Relaxed structures from a DFT study of these cases:
- a Si dangling bond (backed by three N) with Sb in place of the Si near the interface of SiO2 on Si3N4
- a Si dangling bond (backed by three N) near the interface of SiO2 on Si3N4

They can include metastable forms and reference structures, such as a clean host or a free molecule. Learned potentials proposed many of the starting structures, and made any amorphous part.

A periodic cell (H10N81O75SbSi96, charge -2), relaxed in r2SCAN:
263
Lattice="11.3 0 0 0 11.3 0 0.0291 0.0511 25.4063" pbc="T T T"
O 6.358 10.186 0.099
Si 6.91 8.661 0.231
O 9.061 5.947 0.34
N 1.853 6.536 0.332
Si 3.261 9.783 0.288
O 10.531 10.634 0.321
N 10.764 7.916 0.412
Si 9.698 2.307 0.689
O 5.032 5.974 0.771
N 4.235 8.42 0.799
O 11.148 3.011 0.924
N 1.722 9.328 0.861
N 3.837 11.206 1.038
Si 1.208 2.066 1.054
Si 6.172 4.86 1.072
Si 5.568 10.972 1.239
N 8.364 3.159 1.257
Si 3.528 3.889 1.306
Si 10.061 6.667 1.4
N 6.328 1.105 1.558
O 2.621 2.587 1.631
N 5.141 3.573 1.687
N 9.324 0.931 1.827
N 6.676 8.011 1.817
Si 10.678 11.18 1.889
Si 7.829 1.657 2.048
N 11.27 5.567 1.966
Si 1.588 6.201 1.962
N 0.737 0.93 2.204
N 2.766 5.018 2.315
N 7.167 5.338 2.406
Si 5.086 8.477 2.375
Si 1.379 9.257 2.582
Si 5.572 2.216 2.685
Si 8.103 3.951 2.783
N 11.048 9.822 2.847
N 5.274 10.125 2.751
N 9.203 7.169 2.874
Si 3.822 11.094 2.853
Si 7.446 6.977 2.96
H 10.339 9.105 2.965
N 1.545 7.603 3.075
N 7.128 2.606 3.368
Si 11.054 4.659 3.415
H 3.623 7.044 3.506
N 2.473 10.248 3.482
N 4.358 1.342 3.571
N 0.949 3.466 3.709
N 9.57 3.897 3.685
N 4.476 7.547 3.691
Si 0.796 1.728 3.848
Si 2.443 4.303 3.841
H 9.789 1.828 4.171
N 10.576 1.281 4.482
Si 9.723 6.768 4.517
N 11.226 6.036 4.593
N 6.877 7.423 4.584
N 2.488 5.729 4.723
Si 1.398 6.967 4.747
N 2.055 1.169 4.898
N 3.485 3.577 4.958
Si 3.612 1.914 5.102
N 8.505 5.609 5.06
Si 2.059 10.729 5.14
H 7.5 2.575 5.153
Si 5.294 7.244 5.186
Si 9.146 4.105 5.418
N 0.494 10.37 5.688
Si 10.458 0.255 5.798
N 9.344 7.787 5.838
N 8.155 2.852 5.887
Si 7.852 6.875 5.927
Si 3.365 5.02 5.964
N 4.93 5.69 6.035
N 1.868 7.712 6.249
N 3.216 10.121 6.224
N 9.075 10.652 6.224
H 11.008 5.018 6.37
Sb 5.261 11.011 6.448
N 4.373 1.636 6.581
N 10.302 4.338 6.618
N 5.123 8.296 6.591
Si 3.39 8.566 6.857
Si 9.371 9.085 6.894
N 10.919 0.781 7.328
N 2.303 5.169 7.355
N 7.075 6.551 7.4
Si 0.522 10.564 7.419
Si 7.59 2.516 7.459
Si 5.862 5.256 7.459
N 7.026 0.937 7.583
N 6.171 3.551 7.705
N 7.756 9.184 7.686
Si 8.101 10.955 7.673
Si 1.84 6.791 7.763
Si 6.407 8.13 7.919
N 10.816 9.244 7.948
Si 4.761 2.493 8.046
N 0.683 3.09 8.249
Si 10.363 3.752 8.195
N 1.766 0.1 8.309
N 9.041 2.698 8.441
N 3.176 7.674 8.357
Si 0.649 1.42 8.485
Si 2.025 4.041 8.612
N 4.92 5.515 8.848
N 3.352 3.105 8.869
N 0.569 6.892 8.956
N 8.941 11.178 9.145
Si 5.315 11.259 9.069
Si 0.145 8.523 9.348
N 4.971 1.561 9.513
Si 4.328 6.987 9.456
N 5.661 8.066 9.481
Si 9.427 1.469 9.574
N 10.244 4.807 9.552
H 5.257 4.923 9.597
N 4.114 10.262 9.736
Si 2.537 10.765 9.722
N 11.093 1.28 10.002
N 1.493 9.437 9.991
H 9.462 4.581 10.149
N 6.494 10.598 10.123
N 1.724 4.788 10.153
Si 0.246 5.672 10.207
Si 3.549 2.188 10.356
Si 7.992 11.163 10.559
Si 5.484 9.325 10.716
N 2.318 0.991 10.799
N 8.406 1.572 10.935
N 10.726 8.532 10.92
N 3.833 6.479 11.058
H 8.646 6.824 11.162
Si 2.938 4.971 11.332
Si 0.603 0.843 11.42
Si 0.978 9.097 11.559
N 3.711 3.419 11.66
Si 9.853 7.363 11.802
N 11.096 6.104 11.869
O 6.732 8.775 11.873
N 4.271 9.148 12.078
N 8.551 10.715 12.165
N 0.823 10.604 12.332
Si 3.655 7.599 12.369
Si 8.979 1.102 12.45
N 1.895 7.9 12.455
N 10.679 1.533 12.625
O 2.204 5.315 12.769
O 5.558 4.733 12.949
Si 7.236 9.914 12.895
Si 1.079 6.475 12.961
N 5.919 11.077 13.042
Si 4.486 3.514 13.232
N 9.557 8.074 13.337
H 10.035 8.969 13.396
Si 4.457 10.235 13.388
O 7.973 1.581 13.664
O 5.375 2.266 13.677
O 3.114 11.123 13.681
N 4.553 7.003 13.826
Si 5.928 5.955 13.936
O 7.373 6.744 13.919
Si 1.556 10.689 13.86
Si 6.434 1.116 13.965
Si 11.312 1.833 14.146
O 1.151 2.979 14.141
Si 8.324 7.957 14.504
O 3.533 3.731 14.595
O 0.796 6.729 14.568
N 7.478 9.445 14.584
O 0.743 0.49 14.706
O 1.369 9.34 14.708
N 4.761 9.543 14.98
O 10.212 2.25 15.241
Si 4.441 7.907 15.287
Si 2.184 3.247 15.367
O 6.143 5.152 15.353
O 6.344 0.512 15.491
Si 1.446 7.929 15.469
Si 6.241 10.17 15.621
O 2.973 7.613 15.891
O 9.001 7.79 15.98
O 2.387 1.843 16.218
O 1.421 4.301 16.411
O 5.561 7.399 16.385
Si 6.272 5.973 16.73
Si 10.199 2.006 16.825
O 10.419 5.785 16.822
O 0.742 8.169 16.91
O 8.715 1.513 17.165
Si 9.229 6.802 17.231
Si 1.656 0.877 17.343
O 0.049 0.988 17.306
O 6.193 9.949 17.256
Si 0.139 4.658 17.38
O 7.761 6.098 17.376
O 1.922 10.55 17.438
O 10.494 3.374 17.61
O 5.412 5.131 17.775
Si 1.19 9.225 18.068
O 4.673 2.772 18.362
Si 7.947 1.786 18.545
O 7.261 3.254 18.57
Si 5.832 10.757 18.61
O 4.364 0.133 18.744
O 2.25 1.538 18.71
Si 5.78 3.901 18.73
O 9.625 7.515 18.659
O 11.084 9.701 18.731
O 6.803 0.713 18.753
O 0.588 5.127 18.855
Si 3.813 1.618 19.108
O 2.098 8.407 19.173
Si 9.964 8.85 19.533
O 9.037 1.517 19.703
O 8.561 9.614 19.76
O 6.029 9.845 19.948
O 5.741 4.598 20.186
O 3.859 6.575 20.193
Si 0.745 4.985 20.455
Si 2.522 7.481 20.454
O 3.911 2.102 20.651
O 1.849 3.82 20.675
O 1.331 6.447 20.901
Si 7.376 9.862 20.853
O 10.593 8.751 21.044
Si 4.853 5.62 21.074
Si 8.981 1.006 21.234
O 10.664 4.559 21.252
Si 3.134 3.254 21.479
O 7.679 11.34 21.504
O 10.261 0.081 21.574
O 2.902 8.465 21.697
O 3.984 4.559 21.948
O 8.983 2.421 22.029
O 5.82 6.537 21.966
O 7.295 8.721 21.997
Si 10.859 9.975 22.111
O 1.144 10.276 22.315
Si 10.064 3.572 22.44
O 2.668 2.486 22.795
Si 6.836 7.416 22.868
Si 2.216 9.23 22.939
O 11.315 2.713 22.969
O 8.129 6.513 23.254
O 10.165 9.512 23.487
Si 1.427 2.975 23.677
O 9.362 4.359 23.67
O 1.471 4.659 23.738
O 1.298 8.185 23.775
O 3.708 6.591 23.979
O 3.251 9.859 24.029
Si 8.375 5.401 24.427
N 6.143 7.819 24.377
Si 2.568 5.553 24.566
H 9.617 1.858 24.726
O 1.524 1.907 24.89
O 6.956 4.82 24.998
Si 4.729 7.216 25.123
Si 9.999 9.314 25.083
O 3.391 4.287 25.157
O 8.481 8.906 25.318
Si 1.119 8.049 25.378

A periodic cell (H10N81O75SbSi96, charge +1, net moment 1 μB), relaxed in r2SCAN:
263
Lattice="11.3 0 0 0 11.3 0 0.0291 0.0511 25.4063" pbc="T T T"
O 6.297 10.168 0.125
Si 6.863 8.647 0.227
N 1.787 6.491 0.326
Si 3.198 9.751 0.278
O 10.491 10.612 0.305
O 8.986 5.908 0.363
N 10.709 7.884 0.412
Si 9.619 2.284 0.669
O 4.98 5.958 0.791
N 4.176 8.393 0.803
N 1.659 9.284 0.849
O 11.068 2.981 0.937
Si 1.137 2.046 1.046
Si 6.109 4.83 1.068
N 3.763 11.175 1.051
N 8.285 3.124 1.274
Si 3.465 3.856 1.31
Si 5.497 10.946 1.254
Si 10.001 6.633 1.387
N 6.251 1.071 1.599
O 2.542 2.566 1.666
N 5.073 3.544 1.718
N 9.25 0.896 1.818
N 6.617 8.001 1.829
Si 1.518 6.157 1.945
Si 10.605 11.15 1.862
N 11.198 5.53 1.987
Si 7.762 1.622 2.055
N 0.657 0.912 2.21
N 2.709 4.993 2.327
N 7.092 5.31 2.426
Si 5.017 8.454 2.353
Si 1.28 9.21 2.541
Si 5.507 2.189 2.706
Si 8.023 3.918 2.784
N 10.962 9.792 2.836
N 5.181 10.096 2.785
Si 3.725 11.058 2.834
Si 7.387 6.951 2.933
N 9.141 7.121 2.891
H 10.248 9.074 2.917
N 1.462 7.566 3.074
N 7.063 2.57 3.403
Si 10.973 4.622 3.425
H 3.569 6.993 3.498
N 2.356 10.223 3.458
N 4.287 1.291 3.613
N 0.877 3.445 3.739
N 9.484 3.858 3.715
N 4.397 7.535 3.693
Si 0.694 1.715 3.82
Si 2.376 4.277 3.836
H 9.693 1.803 4.056
N 10.459 1.291 4.46
Si 9.644 6.71 4.518
N 11.146 5.989 4.63
N 6.828 7.404 4.591
N 2.411 5.7 4.732
Si 1.307 6.926 4.717
N 1.948 1.155 4.904
N 3.438 3.561 4.978
Si 1.874 10.72 5.049
Si 3.508 1.896 5.078
N 8.42 5.542 5.117
Si 5.246 7.238 5.14
H 7.416 2.454 5.175
Si 9.035 4.005 5.435
N 0.325 10.385 5.649
Si 10.29 0.293 5.776
N 9.271 7.76 5.849
N 8.073 2.682 5.935
Si 7.789 6.84 5.926
Si 3.293 5.007 5.958
N 4.843 5.743 6.063
N 3.044 10.04 6.138
N 1.797 7.665 6.246
N 8.931 10.654 6.283
H 10.857 4.973 6.357
N 4.263 1.592 6.612
N 10.177 4.275 6.64
N 5.078 8.36 6.594
Sb 4.784 10.921 6.675
Si 3.276 8.477 6.8
Si 9.334 9.056 6.895
N 10.758 0.818 7.31
N 2.279 5.138 7.375
Si 5.803 5.263 7.448
N 7.011 6.545 7.411
Si 0.388 10.612 7.358
Si 7.495 2.472 7.525
N 6.096 3.537 7.643
Si 1.809 6.743 7.765
N 7.74 9.135 7.784
Si 8.042 10.864 7.781
N 6.791 0.791 7.878
N 10.787 9.263 7.948
Si 6.402 8.102 7.95
N 1.674 0.174 8.113
Si 4.702 2.541 8.078
Si 10.27 3.761 8.23
N 0.603 3.121 8.255
N 3.189 7.63 8.314
Si 0.564 1.455 8.404
N 8.938 2.675 8.495
Si 1.968 4.025 8.634
N 4.295 10.76 8.719
N 3.288 3.057 8.866
N 4.921 5.513 8.868
N 0.585 6.923 8.965
N 8.899 11.169 9.215
Si 5.672 0.333 9.292
Si 0.257 8.588 9.313
Si 2.644 10.927 9.396
Si 4.315 6.983 9.472
N 5.648 8.107 9.514
Si 9.437 1.462 9.619
N 10.239 4.805 9.591
H 5.291 4.949 9.626
N 5.135 1.849 9.694
N 1.728 9.515 9.855
N 11.124 1.243 9.97
H 9.365 4.832 10.097
N 1.721 4.794 10.167
Si 0.252 5.699 10.224
N 6.51 10.627 10.329
Si 3.595 2.273 10.416
N 2.458 0.958 10.639
Si 8.087 11.173 10.719
N 10.926 8.68 10.9
Si 5.891 9.124 10.892
N 8.472 1.576 11.011
H 8.818 7.051 11.036
N 3.87 6.472 11.05
Si 0.685 0.84 11.38
Si 2.936 4.992 11.365
Si 1.208 9.195 11.468
N 3.696 3.453 11.708
N 11.174 6.234 11.845
Si 9.99 7.536 11.78
N 4.484 9.165 11.931
O 7.075 8.728 11.958
Si 3.78 7.623 12.339
N 0.994 10.662 12.276
N 8.741 10.747 12.262
N 2.051 7.986 12.399
Si 9.12 1.164 12.527
N 10.823 1.584 12.601
O 2.234 5.384 12.787
O 5.629 4.736 12.927
Si 1.162 6.592 12.946
Si 7.468 9.929 13.036
N 6.118 11.055 13.047
Si 4.562 3.526 13.262
N 9.634 8.152 13.335
Si 4.635 10.244 13.337
O 3.293 11.14 13.531
O 5.448 2.234 13.592
H 10.221 8.953 13.551
O 8.076 1.622 13.707
N 4.672 7.04 13.764
Si 1.735 10.739 13.813
Si 6.032 5.951 13.924
O 7.478 6.744 13.903
Si 6.538 1.135 13.982
Si 0.155 1.882 14.144
O 1.25 3.058 14.173
O 0.853 6.866 14.522
Si 8.435 7.928 14.543
O 0.928 0.542 14.635
O 3.639 3.736 14.62
O 1.569 9.403 14.672
N 7.592 9.432 14.677
N 4.865 9.537 14.911
O 10.299 2.205 15.203
O 6.214 5.144 15.329
Si 4.536 7.907 15.26
Si 2.282 3.279 15.422
O 6.407 0.518 15.491
Si 1.553 8.004 15.469
Si 6.302 10.177 15.659
O 3.07 7.604 15.85
O 9.146 7.756 15.977
O 2.451 1.858 16.241
O 5.669 7.394 16.328
O 1.551 4.351 16.448
Si 6.356 5.958 16.72
Si 10.263 1.996 16.803
O 10.527 5.776 16.821
O 0.821 8.235 16.878
O 8.762 1.563 17.138
Si 9.33 6.772 17.245
O 0.098 0.95 17.256
O 7.851 6.081 17.335
O 6.162 9.942 17.263
Si 1.705 0.888 17.371
Si 0.241 4.658 17.405
O 1.984 10.566 17.476
O 10.616 3.355 17.569
O 5.48 5.139 17.759
Si 1.222 9.252 18.095
O 4.687 2.796 18.37
Si 7.983 1.791 18.528
O 7.284 3.253 18.581
Si 5.839 10.772 18.627
O 6.848 0.699 18.692
O 2.265 1.573 18.733
Si 5.808 3.909 18.74
O 9.692 7.493 18.665
O 11.096 9.706 18.724
O 4.384 0.165 18.76
O 0.629 5.117 18.891
Si 3.832 1.647 19.131
O 2.096 8.395 19.185
Si 9.988 8.842 19.538
O 9.068 1.498 19.683
O 8.565 9.568 19.764
O 6.035 9.845 19.947
O 5.744 4.609 20.19
O 3.841 6.555 20.198
Si 0.747 4.979 20.496
Si 2.513 7.467 20.468
O 3.932 2.115 20.675
O 1.839 3.808 20.728
O 1.323 6.445 20.94
Si 7.381 9.848 20.852
O 10.617 8.749 21.045
Si 4.84 5.61 21.081
Si 8.976 1.001 21.22
O 10.652 4.56 21.275
Si 3.137 3.245 21.51
O 7.678 11.333 21.482
O 10.251 0.079 21.591
O 2.895 8.461 21.703
O 8.951 2.421 22.008
O 3.987 4.55 21.976
O 5.79 6.541 21.978
O 7.281 8.722 22.016
Si 10.843 9.973 22.116
Si 10.032 3.561 22.437
O 1.122 10.278 22.351
O 2.66 2.461 22.818
Si 6.809 7.414 22.866
Si 2.188 9.213 22.934
O 11.27 2.683 22.978
O 8.091 6.502 23.276
O 10.125 9.48 23.479
Si 1.391 2.941 23.66
O 9.321 4.33 23.686
O 1.433 4.625 23.735
O 1.268 8.152 23.761
O 3.665 6.566 23.988
O 3.218 9.833 24.039
Si 8.322 5.37 24.422
N 6.104 7.802 24.387
Si 2.526 5.518 24.552
H 9.531 1.837 24.71
O 1.476 1.889 24.898
O 6.901 4.788 25.009
Si 4.69 7.189 25.116
Si 9.952 9.29 25.065
O 3.348 4.26 25.17
Si 1.061 8.003 25.35
O 8.437 8.903 25.354

A periodic cell (H10N81O75SbSi96), relaxed in r2SCAN:
263
Lattice="11.3 0 0 0 11.3 0 0.0291 0.0511 25.4063" pbc="T T T"
O 6.282 10.165 0.136
Si 6.848 8.645 0.241
N 1.767 6.49 0.332
Si 3.188 9.746 0.296
O 10.474 10.613 0.31
O 8.975 5.912 0.364
N 10.692 7.882 0.416
Si 9.599 2.279 0.682
O 4.971 5.947 0.79
N 4.161 8.385 0.815
O 11.053 2.973 0.928
N 1.644 9.284 0.856
Si 1.123 2.041 1.053
Si 6.1 4.821 1.08
N 3.752 11.171 1.062
N 8.271 3.123 1.289
Si 3.452 3.852 1.318
Si 5.483 10.94 1.272
Si 9.985 6.634 1.401
N 6.238 1.067 1.612
O 2.53 2.56 1.665
N 5.061 3.537 1.723
N 9.232 0.892 1.821
N 6.604 7.994 1.834
Si 10.59 11.149 1.873
N 11.18 5.526 1.991
Si 1.5 6.158 1.956
Si 7.746 1.621 2.073
N 0.643 0.907 2.211
N 2.688 4.989 2.324
N 7.082 5.306 2.432
Si 5.004 8.443 2.375
Si 1.27 9.211 2.555
Si 5.489 2.183 2.725
Si 8.009 3.916 2.804
N 10.947 9.787 2.837
N 5.169 10.087 2.794
N 9.126 7.123 2.897
H 10.233 9.072 2.933
Si 3.715 11.054 2.854
Si 7.37 6.948 2.953
N 1.447 7.565 3.077
N 7.047 2.569 3.415
Si 10.957 4.623 3.438
H 3.573 6.958 3.502
N 2.343 10.223 3.465
N 4.275 1.284 3.629
N 0.858 3.441 3.733
N 9.471 3.853 3.728
N 4.39 7.515 3.702
Si 0.687 1.708 3.832
Si 2.356 4.274 3.837
H 9.693 1.845 4.094
N 10.447 1.284 4.456
Si 9.636 6.717 4.53
N 11.137 5.993 4.632
N 6.811 7.396 4.594
N 2.402 5.697 4.73
Si 1.306 6.928 4.732
N 1.938 1.151 4.909
N 3.414 3.556 4.958
Si 3.495 1.899 5.11
N 8.416 5.547 5.117
Si 1.881 10.713 5.076
H 7.397 2.465 5.215
Si 5.228 7.222 5.17
Si 9.024 4.014 5.455
N 0.315 10.388 5.65
Si 10.282 0.294 5.781
Si 7.774 6.84 5.93
N 9.257 7.767 5.852
N 8.065 2.696 5.962
Si 3.294 4.995 5.954
N 4.854 5.685 6.042
N 3.053 10.044 6.143
N 1.793 7.669 6.247
N 8.919 10.664 6.286
H 10.851 4.987 6.371
N 4.251 1.63 6.626
N 5.054 8.305 6.59
Sb 4.872 10.937 6.557
N 10.172 4.288 6.653
Si 3.295 8.489 6.811
Si 9.306 9.065 6.902
N 10.751 0.825 7.312
N 2.272 5.14 7.371
Si 5.794 5.256 7.447
N 7.002 6.543 7.411
Si 0.379 10.612 7.359
Si 7.488 2.481 7.561
N 6.097 3.543 7.68
Si 1.805 6.752 7.76
N 7.703 9.146 7.77
Si 8.019 10.878 7.781
N 6.81 0.836 7.919
Si 6.347 8.109 7.905
N 10.772 9.266 7.947
N 1.665 0.176 8.107
Si 4.688 2.538 8.075
Si 10.272 3.765 8.241
N 0.603 3.126 8.261
N 3.158 7.642 8.332
Si 0.565 1.459 8.399
N 8.95 2.68 8.507
Si 1.969 4.034 8.636
N 4.3 10.764 8.685
N 3.284 3.071 8.885
N 4.903 5.522 8.863
N 0.568 6.926 8.96
N 8.907 11.152 9.213
Si 5.658 0.339 9.269
Si 0.252 8.592 9.305
Si 2.667 10.924 9.364
Si 4.295 6.992 9.46
N 5.628 8.113 9.5
Si 9.44 1.449 9.607
N 10.234 4.811 9.601
H 5.277 4.961 9.619
N 5.122 1.847 9.707
N 1.718 9.528 9.851
N 11.125 1.244 9.967
H 9.37 4.803 10.124
N 1.714 4.806 10.17
Si 0.246 5.71 10.219
N 6.5 10.634 10.323
Si 3.591 2.272 10.415
N 2.455 0.956 10.637
Si 8.079 11.17 10.702
N 10.923 8.685 10.898
Si 5.879 9.13 10.866
N 8.471 1.571 11.001
H 8.812 7.057 11.04
N 3.867 6.474 11.052
Si 0.7 0.838 11.362
Si 2.93 4.998 11.363
Si 1.206 9.204 11.457
N 3.685 3.455 11.718
N 11.169 6.24 11.849
Si 9.989 7.542 11.774
N 4.477 9.17 11.928
O 7.055 8.729 11.952
Si 3.775 7.628 12.33
N 0.987 10.664 12.278
N 8.731 10.743 12.254
N 2.047 7.997 12.403
Si 9.117 1.158 12.511
N 10.819 1.581 12.596
O 2.23 5.391 12.79
O 5.627 4.738 12.932
Si 1.159 6.6 12.942
Si 7.454 9.932 13.019
N 6.108 11.061 13.047
Si 4.553 3.53 13.257
N 9.633 8.157 13.334
Si 4.626 10.247 13.327
H 10.202 8.976 13.532
O 3.286 11.144 13.538
O 5.444 2.243 13.604
O 8.075 1.622 13.697
N 4.668 7.045 13.765
Si 1.727 10.742 13.808
Si 6.026 5.957 13.921
O 7.476 6.746 13.908
Si 6.536 1.14 13.974
Si 0.146 1.88 14.133
O 1.236 3.064 14.178
O 0.85 6.87 14.524
Si 8.431 7.939 14.534
O 0.928 0.549 14.639
O 3.632 3.741 14.624
O 1.558 9.414 14.683
N 7.585 9.438 14.667
N 4.858 9.544 14.909
O 10.293 2.202 15.2
O 6.208 5.153 15.332
Si 4.531 7.915 15.256
Si 2.274 3.285 15.417
O 6.408 0.527 15.489
Si 1.548 8.009 15.465
Si 6.298 10.185 15.646
O 3.066 7.613 15.853
O 9.135 7.768 15.977
O 2.446 1.867 16.245
O 5.658 7.403 16.335
O 1.544 4.356 16.45
Si 6.348 5.969 16.719
Si 10.258 2 16.797
O 10.518 5.785 16.821
O 0.818 8.235 16.881
O 8.758 1.566 17.142
Si 9.321 6.782 17.241
O 0.092 0.958 17.263
O 7.844 6.089 17.338
O 6.163 9.952 17.256
Si 1.7 0.894 17.368
Si 0.231 4.664 17.4
O 1.977 10.571 17.48
O 10.603 3.362 17.562
O 5.478 5.145 17.762
Si 1.216 9.254 18.094
O 4.684 2.802 18.375
Si 7.981 1.795 18.532
O 7.282 3.258 18.589
Si 5.838 10.776 18.62
O 6.844 0.706 18.698
O 2.261 1.575 18.733
Si 5.805 3.916 18.743
O 9.685 7.498 18.666
O 11.09 9.709 18.725
O 4.383 0.17 18.757
O 0.614 5.118 18.891
Si 3.828 1.651 19.131
O 2.088 8.4 19.191
Si 9.983 8.845 19.541
O 9.064 1.499 19.688
O 8.559 9.569 19.769
O 6.031 9.848 19.941
O 5.737 4.616 20.193
O 3.828 6.558 20.202
Si 0.735 4.98 20.496
Si 2.501 7.471 20.474
O 3.923 2.117 20.676
O 1.831 3.811 20.723
O 1.31 6.446 20.939
Si 7.372 9.847 20.855
O 10.612 8.751 21.048
Si 4.829 5.614 21.086
Si 8.97 1.001 21.225
O 10.642 4.558 21.275
Si 3.125 3.246 21.512
O 7.67 11.334 21.483
O 10.243 0.077 21.594
O 2.881 8.461 21.712
O 8.944 2.421 22.011
O 3.978 4.549 21.974
O 5.776 6.547 21.98
O 7.266 8.723 22.017
Si 10.835 9.971 22.126
Si 10.023 3.563 22.444
O 1.114 10.277 22.358
O 2.645 2.462 22.816
Si 6.793 7.417 22.878
Si 2.178 9.21 22.949
O 11.262 2.686 22.98
O 8.075 6.5 23.279
O 10.113 9.48 23.484
Si 1.382 2.943 23.67
O 9.308 4.336 23.684
O 1.424 4.627 23.735
O 1.251 8.152 23.769
O 3.651 6.564 23.997
O 3.208 9.828 24.051
Si 8.308 5.371 24.431
N 6.087 7.803 24.393
Si 2.512 5.519 24.566
H 9.501 1.843 24.718
O 1.467 1.888 24.9
O 6.891 4.782 25.013
Si 4.676 7.186 25.129
Si 9.936 9.289 25.075
O 3.332 4.256 25.174
O 8.418 8.902 25.343
Si 1.045 8.004 25.362
